Relaxed structures: P-3c1 Mg4Nb2O9(0001) on I-42d SiO2(101)

2 cells of Mg4Nb2O9(0001) on 2 of SiO2(101), with [11-20] along [010]; the film is strained by −1.3% and −4.9% in the plane and +2.2% along its normal. The learned potential PET-MAD placed the film on the substrate, for up to three pairs of terminations. DFT then relaxed up to 6 Å on each side of the interface, with the rest of the substrate held and the rest of the film rigid, and the same atoms of each slab alone.

The interface (24 Mg, 12 Nb, 94 O and 20 Si atoms), relaxed in r2SCAN+rVV10:
150
Lattice="4.8856 0 0 0 8.7825 0 0 0 57.6" pbc="T T F"
O 3.471 1.871 6.997
O 1.541 0.352 8.304
Si 2.915 1.295 8.288
O 3.87 0.234 9.174
Si 0.502 8.669 9.37
O 2.584 2.355 9.552
O 0.559 7.13 9.886
O 0.92 0.89 10.978
Si 2.225 2.09 11.056
O 3.503 5.454 11.064
Si 4.727 6.505 11.216
O 1.783 3.451 11.784
O 3.39 1.501 12.008
O 4.137 7.806 11.999
Si 2.345 4.955 12.102
O 1.043 5.884 12.075
Si 4.64 0.529 12.188
O 0.527 0.708 13.583
O 2.97 5.099 13.583
Si 0 0.629 15.106
Si 2.443 5.02 15.106
O 1.221 3.969 15.175
O 3.664 8.36 15.175
O 4.359 2.066 15.613
O 1.916 6.458 15.613
O 1.221 0.164 16.051
Si 0 3.504 16.121
O 3.664 4.555 16.051
Si 2.443 7.895 16.121
O 0.527 3.425 17.643
O 2.97 7.816 17.643
O 3.664 2.295 19.235
Si 0 3.347 19.166
O 1.221 6.687 19.235
Si 2.443 7.738 19.166
O 1.916 0.393 19.673
O 4.359 4.784 19.673
O 1.221 2.882 20.111
O 3.664 7.273 20.111
Si 2.443 1.831 20.181
Si 0 6.222 20.181
O 2.97 1.752 21.703
O 0.527 6.143 21.703
Si 2.258 1.913 23.123
Si 4.793 6.268 23.205
O 1.029 0.903 23.281
O 1.705 3.405 23.309
O 3.514 5.297 23.296
O 4.247 7.764 23.575
Si 2.267 4.701 24.119
O 1.079 5.79 24.23
Si 4.746 0.353 24.258
O 3.473 1.597 24.291
O 2.801 4.061 25.51
O 0.317 0.18 25.752
Si 3.294 2.591 25.948
O 4.778 2.583 26.47
O 2.258 1.664 26.661
Si 0.712 1.215 27.023
O 0.399 0.663 28.397
Mg 0.455 0.623 30.351
Mg 2.914 4.987 30.856
O 2.202 0.551 31.102
O 4.569 2.186 31.124
O 2.017 3.399 31.073
O 4.748 4.995 31.068
O 2.14 6.648 31.105
O 4.487 7.913 31.153
Nb 2.927 2.015 31.947
Nb 0.494 6.52 31.957
Mg 0.501 3.569 32.471
Mg 2.944 7.973 32.502
O 1.231 5.196 33.448
O 3.644 0.797 33.485
O 1.464 2.117 33.488
O 3.661 3.402 33.459
O 3.907 6.481 33.463
O 1.233 7.778 33.497
Mg 0.506 0.623 34.356
Mg 2.95 5.004 34.374
Nb 2.928 2.131 34.981
Nb 0.492 6.521 34.982
O 2.036 0.692 35.829
O 4.603 1.994 35.836
O 2.221 3.659 35.831
O 4.479 5.083 35.829
O 2.16 6.385 35.836
O 4.664 8.05 35.831
Mg 0.491 3.571 36.836
Mg 2.934 7.962 36.836
Mg 0.509 0.66 37.239
Mg 2.952 5.051 37.239
O 3.664 0.571 38.241
O 1.282 2.236 38.238
O 3.848 3.54 38.248
O 1.222 4.962 38.241
O 3.725 6.627 38.238
O 1.405 7.931 38.248
Nb 2.953 2.1 39.082
Nb 0.51 6.491 39.082
Mg 0.49 3.602 39.733
Mg 2.933 7.993 39.733
O 2.229 0.839 40.595
O 4.408 2.114 40.599
O 2.226 3.389 40.605
O 4.671 5.23 40.595
O 1.965 6.505 40.599
O 4.669 7.78 40.605
Mg 0.492 0.626 41.466
Mg 2.935 5.018 41.466
Nb 2.954 2.129 42.115
Nb 0.512 6.52 42.115
O 3.849 0.692 42.954
O 1.283 1.994 42.961
O 3.665 3.659 42.955
O 1.407 5.083 42.954
O 3.726 6.385 42.961
O 1.222 8.05 42.955
Mg 0.509 3.57 43.959
Mg 2.952 7.961 43.959
Mg 0.493 0.658 44.364
Mg 2.936 5.049 44.364
O 2.223 0.571 45.365
O 4.603 2.236 45.362
O 2.036 3.538 45.372
O 4.666 4.962 45.365
O 2.16 6.627 45.362
O 4.479 7.929 45.372
Nb 2.933 2.1 46.212
Nb 0.49 6.491 46.212
Mg 0.507 3.609 46.834
Mg 2.95 8.001 46.834
O 3.663 0.836 47.723
O 1.468 2.125 47.727
O 3.659 3.418 47.733
O 1.22 5.228 47.723
O 3.911 6.516 47.727
O 1.216 7.81 47.733
Mg 0.501 0.645 48.688
Mg 2.944 5.036 48.688
Nb 2.93 2.145 49.227
Nb 0.487 6.536 49.227
O 2.025 0.766 50.096
O 4.571 1.99 50.092
O 2.263 3.645 50.117
O 4.468 5.157 50.096
O 2.128 6.381 50.092
O 4.706 8.036 50.117
Mg 0.464 3.605 50.571
Mg 2.906 7.996 50.571

The strained slab of P-3c1 Mg4Nb2O9(0001) alone (24 Mg, 12 Nb and 54 O atoms), relaxed in r2SCAN+rVV10:
90
Lattice="4.8856 0 0 0 8.7825 0 0 0 33.6" pbc="T T F"
Mg 4.633 0.765 6.86
Mg 2.19 5.157 6.86
O 2.829 0.802 7.28
O 0.632 2.321 7.312
O 2.975 3.535 7.304
O 0.386 5.193 7.28
O 3.075 6.712 7.312
O 0.533 7.926 7.304
Nb 4.609 3.698 8.178
Nb 2.167 8.089 8.178
Mg 2.155 2.195 8.702
Mg 4.598 6.586 8.702
O 1.437 0.58 9.666
O 3.875 2.379 9.678
O 1.195 3.673 9.675
O 3.88 4.972 9.666
O 1.432 6.771 9.678
O 3.638 8.065 9.674
Mg 4.593 0.766 10.566
Mg 2.15 5.157 10.566
Nb 4.612 3.645 11.185
Nb 2.169 8.036 11.185
O 3.065 0.693 12.03
O 0.437 2.116 12.033
O 2.94 3.781 12.038
O 0.622 5.084 12.03
O 2.88 6.508 12.033
O 0.497 8.173 12.038
Mg 2.167 2.204 13.037
Mg 4.609 6.596 13.037
Mg 4.592 0.724 13.44
Mg 2.149 5.115 13.44
O 1.436 0.813 14.442
O 3.696 2.235 14.45
O 1.375 3.54 14.44
O 3.879 5.205 14.442
O 1.253 6.626 14.45
O 3.818 7.931 14.44
Nb 4.59 3.676 15.284
Nb 2.147 8.067 15.284
Mg 2.167 2.174 15.934
Mg 4.61 6.565 15.934
O 2.872 0.545 16.797
O 0.432 2.387 16.806
O 3.136 3.661 16.801
O 0.429 4.936 16.797
O 2.874 6.778 16.806
O 0.693 8.052 16.801
Mg 4.609 0.758 17.668
Mg 2.166 5.149 17.668
Nb 4.589 3.647 18.317
Nb 2.146 8.038 18.317
O 1.251 0.693 19.155
O 3.878 2.116 19.157
O 1.375 3.782 19.163
O 3.694 5.084 19.155
O 1.435 6.508 19.157
O 3.817 8.173 19.163
Mg 2.149 2.206 20.161
Mg 4.591 6.597 20.161
Mg 4.608 0.726 20.565
Mg 2.165 5.117 20.565
O 2.877 0.814 21.567
O 0.621 2.238 21.573
O 2.94 3.54 21.564
O 0.434 5.205 21.567
O 3.064 6.629 21.573
O 0.497 7.931 21.564
Nb 4.611 3.675 22.414
Nb 2.168 8.066 22.414
Mg 2.151 2.166 23.035
Mg 4.594 6.557 23.035
O 1.438 0.548 23.924
O 3.884 2.357 23.934
O 1.19 3.651 23.929
O 3.881 4.939 23.924
O 1.441 6.748 23.934
O 3.632 8.042 23.929
Mg 4.599 0.739 24.889
Mg 2.157 5.13 24.889
Nb 4.614 3.63 25.429
Nb 2.171 8.021 25.429
O 3.076 0.618 26.297
O 0.395 2.131 26.319
O 2.973 3.785 26.294
O 0.633 5.009 26.297
O 2.837 6.522 26.319
O 0.53 8.177 26.294
Mg 2.194 2.171 26.773
Mg 4.637 6.562 26.773

The interface (24 Mg, 12 Nb, 94 O and 20 Si atoms), relaxed in r2SCAN+rVV10:
150
Lattice="4.8856 0 0 0 8.7825 0 0 0 53.76" pbc="T T F"
O 2.975 2.514 6.513
Si 2.403 2.222 7.905
O 1.163 1.141 8.082
O 3.547 5.538 8.114
Si 4.617 6.591 8.568
O 4.251 8.094 8.603
O 1.742 3.575 8.69
O 1.177 6.148 8.94
Si 4.835 0.843 9.062
O 3.536 1.757 9.051
Si 2.328 4.968 9.08
O 0.502 0.658 10.573
O 2.955 5.136 10.56
Si 0 0.629 12.107
Si 2.443 5.02 12.107
O 1.221 3.969 12.176
O 3.664 8.36 12.176
O 4.359 2.066 12.614
O 1.916 6.458 12.614
O 1.221 0.164 13.052
Si 0 3.504 13.122
O 3.664 4.555 13.052
Si 2.443 7.895 13.122
O 0.527 3.425 14.644
O 2.97 7.816 14.644
O 3.664 2.295 16.236
Si 0 3.347 16.167
O 1.221 6.687 16.236
Si 2.443 7.738 16.167
O 1.916 0.393 16.674
O 4.359 4.784 16.674
O 1.221 2.882 17.112
O 3.664 7.273 17.112
Si 2.443 1.831 17.182
Si 0 6.222 17.182
O 2.97 1.752 18.704
O 0.527 6.143 18.704
Si 2.443 1.673 20.227
Si 0 6.065 20.227
O 1.221 0.622 20.296
O 3.664 5.013 20.296
O 1.916 3.111 20.734
O 4.359 7.502 20.734
O 3.667 1.2 21.186
Si 2.438 4.552 21.239
O 1.222 5.614 21.165
Si 0.001 0.146 21.252
O 2.967 4.585 22.756
O 0.457 8.737 22.808
O 1.297 2.827 23.341
Si 2.436 3.905 24.155
Si 0.722 8.441 24.353
Si 0.331 2.632 24.614
O 3.646 2.893 24.637
O 2.236 7.974 24.631
O 2.836 5.363 25.069
O 4.662 7.333 25.065
O 0.419 1.059 25.196
Si 3.148 6.896 25.447
O 1.221 3.71 25.459
Mg 1.89 4.938 26.866
Mg 4.61 0.858 27.101
O 2.8 6.884 27.052
O 2.804 0.828 27.748
O 0.518 2.36 27.889
O 2.854 3.675 27.911
O 0.308 5.324 27.863
O 0.407 8.051 27.95
Nb 2.123 8.145 28.608
Nb 4.513 3.787 28.676
Mg 2.087 2.252 29.181
Mg 4.659 6.603 29.319
O 1.437 0.57 30.116
O 1.53 6.761 30.101
O 3.611 8.08 30.094
O 3.799 2.425 30.192
O 1.139 3.682 30.191
O 3.876 5.035 30.21
Mg 4.573 0.8 30.991
Mg 2.138 5.131 31.054
Nb 4.607 3.639 31.669
Nb 2.166 8.035 31.665
O 3.058 0.691 32.507
O 0.43 2.115 32.51
O 2.933 3.78 32.515
O 0.615 5.082 32.507
O 2.872 6.506 32.51
O 0.49 8.171 32.515
Mg 2.159 2.203 33.514
Mg 4.602 6.594 33.514
Mg 4.584 0.722 33.917
Mg 2.142 5.114 33.917
O 1.429 0.812 34.919
O 3.688 2.234 34.927
O 1.368 3.538 34.917
O 3.872 5.203 34.919
O 1.246 6.625 34.927
O 3.811 7.929 34.917
Nb 4.583 3.674 35.761
Nb 2.14 8.065 35.761
Mg 2.16 2.172 36.411
Mg 4.603 6.563 36.411
O 2.865 0.544 37.274
O 0.424 2.385 37.283
O 3.129 3.66 37.278
O 0.422 4.935 37.274
O 2.867 6.777 37.283
O 0.686 8.051 37.278
Mg 4.601 0.756 38.145
Mg 2.158 5.148 38.145
Nb 4.582 3.645 38.794
Nb 2.139 8.036 38.794
O 1.244 0.691 39.632
O 3.871 2.115 39.634
O 1.367 3.78 39.64
O 3.687 5.082 39.632
O 1.428 6.506 39.634
O 3.81 8.172 39.64
Mg 2.141 2.204 40.638
Mg 4.584 6.595 40.638
Mg 4.601 0.725 41.042
Mg 2.158 5.116 41.042
O 2.87 0.812 42.044
O 2.933 3.538 42.041
O 0.427 5.203 42.044
O 0.49 7.929 42.041
O 0.614 2.236 42.05
O 3.057 6.628 42.05
Nb 4.603 3.674 42.891
Nb 2.16 8.065 42.891
Mg 2.144 2.164 43.512
Mg 4.586 6.556 43.512
O 1.431 0.546 44.402
O 3.877 2.355 44.411
O 1.183 3.649 44.406
O 3.874 4.938 44.402
O 1.434 6.747 44.411
O 3.625 8.04 44.406
Mg 4.592 0.738 45.366
Mg 2.15 5.129 45.366
Nb 4.606 3.629 45.906
Nb 2.163 8.02 45.906
O 3.068 0.617 46.775
O 0.388 2.129 46.796
O 2.965 3.784 46.771
O 0.626 5.008 46.775
O 2.83 6.521 46.796
O 0.523 8.175 46.771
Mg 2.187 2.169 47.25
Mg 4.63 6.56 47.25
